Relaxed crystal structures

LaLuTe3 (P4/mmm), relaxed in r2SCAN+rVV10:
{"group": "P4/mmm", "cell": {"a": 4.163, "c": 9.472}, "sites": [["La", "1a", 0, 0, 0], ["Lu", "1d", 0.5, 0.5, 0.5], ["Te", "1b", 0, 0, 0.5], ["Te", "2h", 0.5, 0.5, 0.183]]}

LaLuTe3 (Cmcm), relaxed in r2SCAN+rVV10:
{"group": "Cmcm", "cell": {"a": 4.328, "b": 14.029, "c": 10.728}, "sites": [["La", "4c", 0, 0.7497, 0.25], ["Lu", "4a", 0, 0, 0], ["Te", "4c", 0, 0.0826, 0.25], ["Te", "8f", 0, 0.3567, 0.0592]]}

LaLuTe3 (Pnma), relaxed in r2SCAN+rVV10:
{"group": "Pnma", "cell": {"a": 12.107, "b": 4.409, "c": 11.696}, "sites": [["Lu", "4c", 0.9868, 0.25, 0.3118], ["La", "4c", 0.3012, 0.25, 0.4938], ["Te", "4c", 0.0389, 0.25, 0.8665], ["Te", "4c", 0.891, 0.25, 0.556], ["Te", "4c", 0.23, 0.25, 0.2024]]}

LaLuTe3 (P21/m), relaxed in r2SCAN+rVV10:
{"group": "P2_1/m", "cell": {"a": 12.494, "b": 4.399, "c": 12.81, "beta": 108.92}, "sites": [["Lu", "2e", 0.9407, 0.25, 0.3417], ["Lu", "2e", 0.6551, 0.25, 0.5797], ["La", "2e", 0.1795, 0.25, 0.0028], ["La", "2e", 0.5541, 0.25, 0.2015], ["Te", "2e", 0.4177, 0.25, 0.5925], ["Te", "2e", 0.3111, 0.25, 0.2607], ["Te", "2e", 0.89, 0.25, 0.5589], ["Te", "2e", 0.2307, 0.25, 0.7633], ["Te", "2e", 0.9928, 0.25, 0.1323], ["Te", "2e", 0.6129, 0.25, 0.9637]]}

LaLuTe3 (Pnma), relaxed in r2SCAN+rVV10:
{"group": "Pnma", "cell": {"a": 9.24, "b": 4.329, "c": 16.07}, "sites": [["La", "4c", 0.3587, 0.25, 0.8034], ["Lu", "4c", 0.1819, 0.25, 0.0416], ["Te", "4c", 0.349, 0.25, 0.2025], ["Te", "4c", 0.1559, 0.25, 0.4542], ["Te", "4c", 0.002, 0.25, 0.8846]]}

LaLuTe3 (Pnma), relaxed in r2SCAN+rVV10:
{"group": "Pnma", "cell": {"a": 8.239, "b": 10.952, "c": 7.344}, "sites": [["La", "4c", 0.1157, 0.25, 0.9501], ["Lu", "4b", 0, 0, 0.5], ["Te", "4c", 0.4597, 0.25, 0.1483], ["Te", "8d", 0.3208, 0.0666, 0.663]]}

LaLuTe3 (Pnma), relaxed in r2SCAN+rVV10:
{"group": "Pnma", "cell": {"a": 16.462, "b": 10.844, "c": 7.353}, "sites": [["Lu", "8d", 0.1223, 0.0028, 0.0859], ["La", "4c", 0.1865, 0.25, 0.6406], ["La", "4c", 0.0668, 0.75, 0.5466], ["Te", "8d", 0.0367, 0.0582, 0.7339], ["Te", "8d", 0.2154, 0.9341, 0.4224], ["Te", "4c", 0.105, 0.25, 0.2426], ["Te", "4c", 0.1431, 0.75, 0.9434]]}

LaLuTe3 (Pnma), relaxed in r2SCAN+rVV10:
{"group": "Pnma", "cell": {"a": 24.741, "b": 10.799, "c": 7.346}, "sites": [["Lu", "4a", 0, 0, 0], ["Lu", "8d", 0.1647, 0.0017, 0.1723], ["La", "4c", 0.2078, 0.25, 0.7293], ["La", "4c", 0.1276, 0.75, 0.6314], ["La", "4c", 0.0416, 0.25, 0.5383], ["Te", "8d", 0.1071, 0.0589, 0.8221], ["Te", "8d", 0.059, 0.9409, 0.3498], ["Te", "8d", 0.2267, 0.9345, 0.51], ["Te", "4c", 0.1547, 0.25, 0.3286], ["Te", "4c", 0.18, 0.75, 0.026], ["Te", "4c", 0.9852, 0.25, 0.1485]]}
